Relaxed structures from a DFT study of H on C's site in B4C (Cm)

They can include metastable forms and reference structures, such as a clean host or a free molecule. Learned potentials proposed many of the starting structures, and made any amorphous part.

A periodic cell (B96C23H, charge -1), relaxed in r2SCAN:
120
Lattice="-4.8622 0 8.8409 -8.7521 -5.594 -0.0004 8.7521 -5.594 0.0004" pbc="T T T"
B -8.74 -5.595 0
B 0.885 -9.758 0.522
B 0.87 -7.033 0.518
B 5.259 -6.955 0.519
B -3.519 -6.946 0.545
B -3.516 -4.242 0.544
B 0.867 -4.155 0.519
B 5.263 -4.233 0.518
B 0.887 -1.431 0.522
B -6.351 -6.501 1.32
B 2.377 -6.492 1.338
B -6.351 -4.689 1.318
B 2.377 -4.699 1.336
B -1.984 -1.919 1.348
B -0.546 -10.276 1.442
B -1.984 -9.273 1.351
B -4.956 -7.505 1.413
B -2.027 -7.454 1.376
B 3.808 -7.469 1.42
B -0.579 -6.498 1.428
B -0.579 -4.689 1.426
B -4.955 -3.683 1.415
B -2.027 -3.737 1.379
B 3.809 -3.718 1.421
B -0.545 -0.91 1.443
B -7.764 -7.007 2.27
B 0.941 -7.016 2.265
B 5.331 -6.969 2.265
B -3.536 -6.927 2.332
B -3.535 -4.263 2.331
B -7.765 -4.18 2.271
B 0.94 -4.172 2.266
B 5.331 -4.219 2.264
B -2.572 -8.369 2.793
B -6.795 -5.593 2.773
B 1.814 -5.593 2.787
B -2.571 -2.818 2.792
B -4.35 -8.414 2.895
B -8.651 -5.595 2.917
B 0.009 -5.594 2.894
B -4.35 -2.776 2.895
C 1.085 -8.389 3.089
C 5.47 -5.595 3.095
C 1.085 -2.8 3.089
C -3.713 -5.595 3.222
B -0.262 -8.384 3.565
B 4.122 -5.594 3.556
B -0.263 -2.803 3.565
B -5.414 -5.594 3.818
C -1.603 -8.381 4.074
C 2.781 -5.593 4.067
C -1.603 -2.805 4.074
C -5.043 -8.44 4.391
B -11.153 -5.595 4.407
C -9.418 -5.593 4.386
B -2.64 -5.596 4.419
C -0.758 -5.592 4.362
B -6.782 -2.787 4.399
B 1.97 -2.809 4.399
C -5.042 -2.746 4.391
B -1.537 -9.745 4.935
B -5.801 -7.023 4.875
B -1.59 -7.002 4.92
B 2.83 -6.941 4.94
B -5.797 -4.164 4.875
B -1.592 -4.186 4.921
B 2.832 -4.247 4.94
B -1.534 -1.443 4.934
H -5.52 -5.589 5.036
B -8.769 -6.495 5.747
B -0.06 -6.491 5.741
B -8.769 -4.696 5.746
B -0.06 -4.7 5.74
B -2.971 -10.289 5.846
B -4.404 -9.326 5.773
B -7.324 -7.463 5.803
B -4.384 -7.548 5.79
B 1.38 -7.487 5.831
B -7.323 -3.723 5.806
B 1.381 -3.7 5.835
B -4.383 -3.641 5.794
B -4.403 -1.864 5.772
B -2.971 -0.898 5.848
B -3.008 -6.515 5.876
B -3.008 -4.672 5.875
B -1.457 -9.763 6.683
B -5.83 -6.989 6.672
B -1.479 -7.012 6.679
B 2.891 -6.958 6.693
B -5.827 -4.197 6.671
B -1.481 -4.175 6.68
B 2.893 -4.229 6.692
B -1.456 -1.425 6.682
B -4.977 -8.415 7.215
B -9.333 -5.594 7.2
B -0.609 -5.593 7.199
B -4.977 -2.77 7.216
B -6.772 -8.383 7.314
B -11.13 -5.595 7.312
B -2.402 -5.594 7.326
B -6.771 -2.806 7.315
C -1.344 -8.388 7.507
C -5.722 -5.594 7.487
C 3.02 -5.592 7.529
C -1.345 -2.8 7.508
B -2.686 -8.393 7.992
B -7.063 -5.594 7.986
B 1.68 -5.594 7.996
B -2.687 -2.795 7.992
C -4.026 -8.397 8.501
C -8.4 -5.593 8.504
C 0.343 -5.595 8.489
C -4.026 -2.789 8.502
C -7.502 -8.377 8.817
C -11.867 -5.594 8.797
B -4.865 -5.595 8.827
C -3.133 -5.593 8.812
B -9.228 -2.793 8.834
C -7.501 -2.81 8.818
B -0.476 -2.803 8.835

A periodic cell (B252C62H, charge +1), relaxed in r2SCAN:
315
Lattice="1.4589 0 13.2618 -10.6971 -8.391 -4.4211 10.6971 -8.391 4.4211" pbc="T T T"
B -10.691 -8.389 -4.415
B -8.3 -9.302 -3.078
B -8.302 -7.455 -3.085
B -5.472 -9.739 -2.075
B -5.458 -7.029 -2.085
B -8.956 -8.356 -1.777
B -4.524 -11.175 -1.617
B -4.516 -5.6 -1.623
B -6.306 -11.226 -1.517
B -6.295 -5.551 -1.52
C -5.6 -8.384 -1.194
B -2.232 -11.183 -0.844
B -2.229 -5.598 -0.844
H -7.849 -9.258 -0.557
B -6.977 -8.214 -0.45
C -3.57 -11.186 -0.331
C -3.567 -5.594 -0.332
C -2.644 -13.985 -0.027
B -4.496 -8.383 0.009
C -2.699 -8.39 -0.049
B -0.009 -5.598 -0.005
C -2.641 -2.797 -0.025
B -7.744 -6.969 0.413
B 0.866 -15.333 0.509
B 0.868 -12.615 0.517
B -3.508 -12.55 0.526
B -7.79 -9.936 0.502
B -3.534 -9.813 0.513
B 0.864 -9.747 0.517
B -3.528 -6.967 0.516
B 0.865 -7.035 0.518
B -3.506 -4.233 0.526
B 0.868 -4.166 0.522
B 0.872 -1.442 0.52
B -1.998 -14.883 1.342
B -1.996 -13.084 1.342
B 2.378 -12.072 1.335
B 2.374 -10.277 1.338
B -2.012 -9.287 1.328
B -2.01 -7.496 1.33
B 2.375 -6.505 1.339
B 2.377 -4.709 1.341
B -1.995 -3.698 1.343
B -1.994 -1.898 1.347
B -0.574 -15.866 1.428
B -0.577 -12.092 1.428
B -6.329 -10.317 1.354
B -0.584 -10.275 1.421
B -6.322 -6.458 1.352
B -0.582 -6.51 1.423
B -0.578 -4.691 1.431
B -0.569 -0.908 1.436
B -4.944 -9.303 1.455
B -4.94 -7.468 1.46
B -7.788 -7.022 2.233
B 0.926 -15.31 2.261
B -3.431 -12.566 2.275
B 0.941 -12.594 2.263
B 5.328 -12.552 2.268
B -7.798 -9.767 2.259
B -3.432 -9.813 2.271
B 0.935 -9.76 2.266
B 5.323 -9.812 2.27
B -3.428 -6.969 2.273
B 0.936 -7.025 2.268
B 5.322 -6.971 2.27
B -3.43 -4.218 2.275
B 0.939 -4.186 2.267
B 5.321 -4.225 2.271
B 0.943 -1.444 2.279
B -2.554 -13.987 2.789
B 1.815 -11.177 2.785
B -2.558 -8.393 2.787
B 6.197 -8.392 2.788
B 1.814 -5.609 2.787
B -2.555 -2.798 2.79
B 0.015 -11.181 2.899
B -4.348 -8.392 2.915
B 4.4 -8.393 2.903
B 0.015 -5.604 2.902
C 1.075 -13.964 3.089
C -3.302 -11.189 3.097
C 5.456 -11.182 3.1
C -7.664 -8.393 3.062
C 1.07 -8.393 3.099
C -3.301 -5.593 3.099
C 5.454 -5.597 3.098
C 1.072 -2.811 3.095
B -0.267 -13.957 3.583
B -4.641 -11.191 3.578
B 4.109 -11.173 3.563
B -9.008 -8.385 3.56
B -0.272 -8.394 3.575
B 8.486 -8.391 3.567
B -4.643 -5.594 3.574
B 4.108 -5.624 3.561
B -0.275 -2.823 3.579
C -1.606 -13.985 4.081
C -5.984 -11.19 4.078
C 2.77 -11.176 4.072
C -1.611 -8.394 4.078
C 7.149 -8.392 4.077
C -5.985 -5.597 4.076
C 2.77 -5.626 4.074
C -1.61 -2.804 4.083
B 1.973 -13.97 4.39
C 3.707 -13.909 4.388
B -2.435 -11.19 4.421
C -0.703 -11.188 4.395
B 6.324 -11.184 4.421
B -6.803 -8.393 4.406
C -5.07 -8.393 4.401
B 1.938 -8.397 4.421
C 3.675 -8.397 4.397
B -2.436 -5.597 4.423
C -0.704 -5.601 4.397
B 6.322 -5.6 4.42
B 1.939 -2.872 4.411
C 3.699 -2.903 4.398
B -1.563 -12.624 4.948
B 2.823 -12.526 4.94
B -5.934 -9.829 4.942
B -1.562 -9.754 4.944
B 2.815 -9.826 4.944
B 7.198 -9.749 4.944
B -5.935 -6.956 4.941
B -1.565 -7.036 4.944
B 2.815 -6.972 4.946
B 7.196 -7.035 4.943
B 2.818 -4.29 4.95
B -1.563 -4.166 4.951
B -0.031 -15.888 5.743
B -0.039 -0.907 5.745
B 1.415 -14.931 5.795
B 1.376 -13.095 5.835
B 4.333 -13.046 5.77
B -0.052 -12.096 5.761
B -0.052 -10.292 5.764
B -7.38 -9.301 5.844
B -4.426 -9.293 5.768
B 4.325 -9.294 5.767
B -7.381 -7.483 5.843
B -4.427 -7.492 5.767
B 4.325 -7.497 5.768
B -0.055 -6.504 5.767
B -0.058 -4.706 5.769
B 4.334 -3.743 5.771
B 1.39 -1.895 5.822
B -3.007 -12.098 5.856
B 5.756 -12.08 5.859
B -3.006 -10.282 5.854
B 5.754 -10.272 5.855
B 1.37 -9.305 5.854
B 1.369 -7.489 5.856
B -3.007 -6.505 5.854
B 5.752 -6.514 5.854
B -3.008 -4.689 5.858
B 5.756 -4.706 5.86
B 1.37 -3.728 5.854
B -1.49 -12.611 6.697
B 2.886 -12.56 6.688
B -5.864 -9.815 6.691
B -1.491 -9.767 6.694
B 2.886 -9.819 6.694
B 7.269 -9.763 6.696
B -5.864 -6.968 6.69
B -1.495 -7.024 6.696
B 2.886 -6.976 6.697
B 7.269 -7.021 6.695
B -1.49 -4.179 6.699
B 2.888 -4.238 6.696
B 3.766 -13.981 7.206
B -0.614 -11.19 7.211
B -4.991 -8.392 7.215
B 3.761 -8.397 7.215
B -0.617 -5.603 7.215
B 3.767 -2.809 7.21
B 1.969 -13.997 7.298
B -2.414 -11.182 7.332
B 6.347 -11.184 7.327
B -6.783 -8.391 7.315
B 1.961 -8.397 7.328
B 10.708 -8.382 7.341
B -2.414 -5.606 7.332
B 6.347 -5.601 7.328
B 1.966 -2.804 7.313
C -1.355 -13.99 7.514
C -5.733 -11.187 7.518
C 3.008 -11.193 7.522
C -1.379 -8.396 7.525
C 7.398 -8.391 7.523
C -5.731 -5.595 7.517
C 3.011 -5.603 7.528
C -1.352 -2.799 7.516
B 1.667 -11.179 8.006
B -2.72 -8.393 8.018
B 6.052 -8.393 7.996
B 1.669 -5.613 8.011
C 0.328 -11.188 8.504
C -4.062 -8.39 8.522
C 4.713 -8.393 8.501
C 0.328 -5.599 8.505
B -0.49 -13.986 8.837
C 1.244 -13.992 8.803
B -4.872 -11.189 8.849
C -3.142 -11.171 8.835
B 3.884 -11.189 8.84
C 5.619 -11.187 8.815
C -7.493 -8.387 8.816
B -0.507 -8.393 8.845
C 1.229 -8.394 8.818
B 8.266 -8.393 8.841
C 9.997 -8.392 8.818
B -4.867 -5.588 8.845
C -3.138 -5.609 8.831
B 3.888 -5.601 8.844
C 5.622 -5.599 8.818
B -0.488 -2.8 8.84
C 1.246 -2.798 8.81
B 0.387 -15.423 9.36
B -3.992 -12.622 9.367
B 0.384 -12.55 9.36
B 4.759 -12.624 9.362
B 0.367 -9.829 9.369
B 4.76 -9.753 9.365
B 9.14 -9.834 9.363
B -4.021 -9.74 9.4
B -4.018 -7.038 9.396
B 0.369 -6.958 9.37
B 4.762 -7.035 9.367
B 9.144 -6.953 9.363
B -3.987 -4.156 9.363
B 0.386 -4.237 9.365
B 4.76 -4.163 9.364
B 0.39 -1.363 9.36
B 1.895 -14.886 10.178
B 1.895 -13.085 10.177
B -2.488 -12.067 10.192
B 6.269 -12.09 10.183
B -2.521 -10.252 10.229
B 6.271 -10.289 10.185
B 1.88 -9.294 10.188
B 1.881 -7.492 10.188
B -2.514 -6.526 10.222
B 6.273 -6.497 10.188
B -2.483 -4.711 10.188
B 6.269 -4.696 10.185
B 1.897 -3.701 10.184
B 1.897 -1.9 10.181
B -1.059 -14.895 10.271
B -1.062 -13.07 10.272
B 3.316 -12.097 10.271
B -5.45 -10.309 10.289
B 3.312 -10.279 10.273
B -1.078 -9.296 10.283
B 7.7 -9.302 10.273
B -1.076 -7.487 10.281
B 7.703 -7.483 10.274
B -5.443 -6.46 10.283
B 3.314 -6.508 10.275
B 3.317 -4.69 10.274
B -1.059 -3.712 10.274
B -1.057 -1.889 10.271
B 0.461 -15.407 11.111
B 0.456 -12.561 11.109
B 4.833 -12.611 11.111
B 0.441 -9.815 11.117
B 4.833 -9.766 11.113
B 9.224 -9.819 11.11
B 0.443 -6.97 11.117
B 4.834 -7.019 11.116
B 9.229 -6.969 11.108
B 0.458 -4.222 11.114
B 4.834 -4.173 11.114
B 0.463 -1.376 11.112
B 1.332 -13.983 11.624
B 5.709 -11.189 11.631
B 1.317 -8.393 11.634
B 10.106 -8.395 11.619
B 5.71 -5.595 11.633
B 1.335 -2.798 11.629
B -0.464 -13.985 11.741
B 3.91 -11.187 11.742
B -0.485 -8.392 11.742
B 8.304 -8.392 11.742
B 3.911 -5.598 11.744
B -0.462 -2.798 11.743
C 0.571 -11.191 11.939
C 4.962 -8.393 11.941
C 0.575 -5.594 11.941
B 3.622 -13.969 12.402
B 8.001 -11.191 12.412
B 3.616 -8.392 12.412
B 7.999 -5.592 12.413
B 3.622 -2.809 12.408
C 2.284 -13.978 12.916
C 6.663 -11.188 12.917
C 2.275 -8.391 12.914
C 11.051 -8.394 12.915
C 6.662 -5.591 12.922
C 2.286 -2.799 12.926
C 3.184 -11.182 13.231
C 7.573 -8.391 13.233
C 3.186 -5.599 13.234
B 1.448 -11.184 13.255
B 5.837 -8.392 13.257
B 6.71 -9.828 13.782
B 6.709 -6.954 13.782
B 8.218 -9.291 14.602
B 8.217 -7.492 14.602
B 5.261 -13.051 14.687
B 5.264 -9.299 14.69
B 5.263 -7.485 14.69
B 5.256 -3.726 14.691
C 11.293 -8.392 16.363

A periodic cell (B252C62H, charge -1), relaxed in r2SCAN:
315
Lattice="1.4589 0 13.2618 -10.6971 -8.391 -4.4211 10.6971 -8.391 4.4211" pbc="T T T"
B -8.315 -9.295 -3.149
B -8.302 -7.476 -3.127
B -5.496 -9.72 -2.078
B -5.492 -7.063 -2.079
B -8.792 -8.37 -1.737
B -4.532 -11.163 -1.621
B -4.533 -5.619 -1.622
B -6.308 -11.208 -1.51
B -6.312 -5.578 -1.515
C -5.672 -8.394 -1.189
H -8.189 -9.141 -0.856
B -2.237 -11.177 -0.839
B -2.237 -5.606 -0.84
B -7.294 -8.367 -0.455
C -3.574 -11.182 -0.332
C -3.574 -5.603 -0.334
C -2.713 -8.391 -0.05
C -2.64 -13.984 -0.028
B -4.591 -8.394 0.004
B -0.009 -5.594 -0.003
C -2.642 -2.8 -0.029
B 0.873 -15.342 0.507
B 0.87 -12.619 0.518
B -3.508 -12.546 0.526
B -7.707 -9.78 0.525
B -3.547 -9.798 0.51
B 0.866 -9.748 0.518
B -7.765 -7.023 0.468
B -3.551 -6.985 0.509
B 0.865 -7.031 0.52
B -3.509 -4.239 0.524
B 0.87 -4.16 0.521
B 0.862 -1.436 0.497
B -1.984 -14.887 1.343
B -1.993 -13.084 1.339
B 2.38 -12.077 1.334
B 2.377 -10.28 1.339
B -2.014 -9.283 1.325
B -2.017 -7.495 1.326
B 2.376 -6.5 1.341
B 2.379 -4.703 1.338
B -1.994 -3.698 1.338
B -1.988 -1.896 1.342
B -0.556 -15.873 1.429
B -0.572 -12.095 1.428
B -6.32 -10.34 1.393
B -0.583 -10.275 1.422
B -6.348 -6.461 1.365
B -0.584 -6.504 1.424
B -0.572 -4.683 1.431
B -0.561 -0.906 1.426
B -4.952 -9.313 1.469
B -4.963 -7.474 1.463
B 0.965 -1.415 2.239
B 0.972 -15.351 2.258
B -3.425 -12.566 2.273
B 0.947 -12.606 2.267
B 5.319 -12.567 2.273
B -7.766 -9.779 2.274
B -3.428 -9.81 2.266
B 0.938 -9.761 2.267
B 5.324 -9.815 2.271
B -7.781 -7.013 2.25
B -3.435 -6.972 2.265
B 0.937 -7.017 2.269
B 5.324 -6.968 2.272
B -3.426 -4.218 2.272
B 0.95 -4.167 2.272
B 5.32 -4.216 2.274
B -2.543 -13.987 2.788
B 1.817 -11.182 2.785
B -2.56 -8.39 2.782
B 6.199 -8.392 2.787
B 1.817 -5.597 2.789
B -2.544 -2.797 2.788
B 0.019 -11.186 2.898
B -4.349 -8.392 2.913
B 4.403 -8.392 2.902
B 0.02 -5.593 2.901
C 1.094 -13.981 3.087
C -3.298 -11.188 3.094
C 5.453 -11.187 3.099
C -7.653 -8.392 3.084
C 1.073 -8.389 3.097
C -3.299 -5.594 3.094
C 5.455 -5.596 3.1
C 1.106 -2.783 3.093
B -0.246 -13.982 3.573
B -4.641 -11.185 3.569
B 4.108 -11.197 3.57
B -8.998 -8.388 3.553
B -0.271 -8.391 3.569
B 8.482 -8.391 3.568
B -4.646 -5.6 3.561
B 4.11 -5.589 3.57
B -0.238 -2.793 3.571
C -1.589 -13.983 4.076
C -5.972 -11.2 4.095
C 2.769 -11.18 4.075
C -1.608 -8.391 4.076
C 7.147 -8.393 4.079
C -5.978 -5.589 4.083
C 2.771 -5.603 4.078
C -1.584 -2.8 4.072
B 1.978 -13.992 4.407
C 3.693 -13.946 4.401
B -2.434 -11.19 4.419
C -0.7 -11.188 4.394
B 6.323 -11.188 4.42
B -6.798 -8.391 4.411
C -5.065 -8.392 4.402
B 1.943 -8.391 4.42
C 3.678 -8.392 4.395
B -2.434 -5.593 4.418
C -0.699 -5.594 4.395
B 6.326 -5.598 4.421
B 1.991 -2.792 4.421
C 3.71 -2.85 4.418
B -1.555 -12.625 4.944
B 2.82 -12.539 4.946
B -5.929 -9.83 4.945
B -1.56 -9.752 4.942
B 2.818 -9.827 4.942
B 7.2 -9.752 4.943
B -5.929 -6.954 4.942
B -1.559 -7.03 4.942
B 2.819 -6.958 4.943
B 7.203 -7.033 4.943
B -1.553 -4.158 4.943
B 2.826 -4.249 4.954
B -0.021 -15.883 5.749
B 1.422 -14.925 5.811
B 1.38 -13.091 5.841
B 4.332 -13.061 5.775
B -0.046 -12.094 5.762
B -0.05 -10.289 5.763
B -7.377 -9.302 5.84
B -4.423 -9.291 5.77
B 4.327 -9.292 5.765
B -7.377 -7.481 5.839
B -4.423 -7.491 5.769
B 4.328 -7.493 5.766
B -0.048 -6.493 5.763
B -0.045 -4.689 5.763
B 1.384 -3.694 5.846
B 4.34 -3.736 5.787
B 1.437 -1.86 5.824
B -0.014 -0.898 5.75
B -3.002 -12.099 5.855
B 5.754 -12.084 5.86
B -3.003 -10.281 5.854
B 5.756 -10.274 5.854
B 1.373 -9.3 5.853
B 1.374 -7.484 5.854
B -3.001 -6.501 5.853
B 5.76 -6.513 5.855
B -3.001 -4.684 5.853
B 5.758 -4.707 5.864
B -1.486 -12.609 6.694
B 2.886 -12.557 6.694
B -5.862 -9.814 6.69
B -1.488 -9.764 6.693
B 2.888 -9.814 6.694
B 7.275 -9.764 6.693
B -5.862 -6.968 6.689
B -1.487 -7.018 6.693
B 2.889 -6.973 6.695
B 7.278 -7.021 6.693
B -1.485 -4.173 6.693
B 2.889 -4.232 6.702
B 3.764 -13.971 7.216
B -0.611 -11.187 7.209
B -4.991 -8.391 7.214
B 3.765 -8.393 7.211
B -0.61 -5.595 7.209
B 3.773 -2.824 7.232
B 1.974 -13.994 7.31
B -2.409 -11.182 7.332
B 6.354 -11.184 7.326
B -6.79 -8.39 7.301
B 1.964 -8.393 7.325
B 10.771 -8.386 7.316
B -2.408 -5.6 7.331
B 6.356 -5.603 7.328
B 1.979 -2.795 7.318
C -1.352 -13.987 7.513
C -5.732 -11.191 7.517
C 3.014 -11.183 7.524
C -1.376 -8.39 7.522
C 7.408 -8.393 7.521
C -5.731 -5.592 7.515
C 3.014 -5.606 7.529
C -1.35 -2.796 7.513
B 1.672 -11.187 7.998
B -2.718 -8.391 8.017
B 6.063 -8.392 7.993
B 1.671 -5.601 8.003
C 0.332 -11.185 8.502
C -4.059 -8.391 8.513
C 4.722 -8.393 8.497
C 0.331 -5.597 8.502
B -0.488 -13.982 8.837
C 1.245 -13.986 8.807
B -4.864 -11.192 8.844
C -3.136 -11.174 8.832
B 3.89 -11.185 8.84
C 5.626 -11.185 8.816
C -7.511 -8.391 8.777
B -0.505 -8.391 8.845
C 1.231 -8.391 8.818
B 8.289 -8.393 8.833
C 10.029 -8.391 8.806
B -4.861 -5.591 8.841
C -3.135 -5.607 8.829
B 3.891 -5.602 8.844
C 5.627 -5.601 8.819
B -0.487 -2.801 8.838
C 1.247 -2.798 8.81
B 0.389 -15.42 9.358
B -3.989 -12.621 9.369
B 4.766 -12.622 9.365
B 0.385 -12.547 9.361
B 0.369 -9.828 9.369
B 4.768 -9.751 9.364
B 9.166 -9.829 9.356
B -4.019 -9.741 9.396
B -4.017 -7.04 9.395
B 0.37 -6.955 9.37
B 4.767 -7.036 9.366
B 9.161 -6.955 9.357
B -3.987 -4.161 9.367
B 0.385 -4.236 9.362
B 4.769 -4.166 9.371
B 0.389 -1.363 9.357
B 1.896 -14.882 10.177
B 1.895 -13.081 10.178
B -2.487 -12.061 10.193
B 6.274 -12.085 10.185
B 6.28 -10.285 10.184
B -2.526 -10.245 10.228
B 1.882 -9.292 10.19
B 1.882 -7.491 10.19
B -2.525 -6.536 10.228
B 6.28 -6.501 10.187
B -2.487 -4.72 10.192
B 6.275 -4.701 10.189
B 1.896 -3.702 10.18
B 1.896 -1.901 10.178
B -1.058 -14.89 10.268
B -1.062 -13.066 10.272
B 3.32 -12.093 10.271
B -5.458 -10.301 10.26
B 3.318 -10.275 10.273
B -1.077 -9.295 10.281
B 7.716 -9.303 10.265
B -1.078 -7.486 10.282
B 7.714 -7.485 10.266
B -5.45 -6.479 10.259
B 3.318 -6.51 10.275
B 3.321 -4.692 10.274
B -1.062 -3.716 10.273
B -1.058 -1.892 10.268
B 0.459 -15.404 11.106
B 0.456 -12.559 11.11
B 4.837 -12.608 11.112
B 0.441 -9.813 11.117
B 4.838 -9.764 11.113
B 9.237 -9.815 11.105
B 0.441 -6.969 11.118
B 4.838 -7.021 11.116
B 9.233 -6.968 11.105
B 0.455 -4.223 11.111
B 4.838 -4.177 11.116
B 0.459 -1.377 11.107
B 1.335 -13.98 11.623
B 5.715 -11.186 11.632
B 1.315 -8.391 11.636
B 10.112 -8.391 11.62
B 5.715 -5.599 11.634
B 1.334 -2.801 11.623
B -0.462 -13.983 11.738
B 3.914 -11.185 11.741
B -0.491 -8.391 11.745
B 8.311 -8.393 11.737
B 3.914 -5.599 11.745
B -0.463 -2.799 11.739
C 0.569 -11.189 11.942
C 4.963 -8.393 11.944
C 0.57 -5.592 11.944
B 3.625 -13.982 12.417
B 8.005 -11.192 12.413
B 3.617 -8.391 12.414
B 8.003 -5.59 12.415
B 3.623 -2.798 12.416
C 2.282 -13.978 12.912
C 6.667 -11.189 12.92
C 2.276 -8.389 12.916
C 11.057 -8.391 12.915
C 6.666 -5.593 12.923
C 2.28 -2.803 12.911
B 1.458 -16.78 13.247
C 3.186 -11.181 13.231
C 7.575 -8.391 13.231
C 3.186 -5.598 13.233
B 1.45 -11.185 13.256
B 5.839 -8.392 13.259
B 6.712 -9.829 13.782
B 6.712 -6.954 13.784
B 8.22 -9.292 14.601
B 8.219 -7.491 14.602
B 5.259 -13.063 14.687
B 5.266 -9.299 14.691
B 5.265 -7.483 14.691
B 5.258 -3.72 14.69
C 11.281 -8.389 16.351
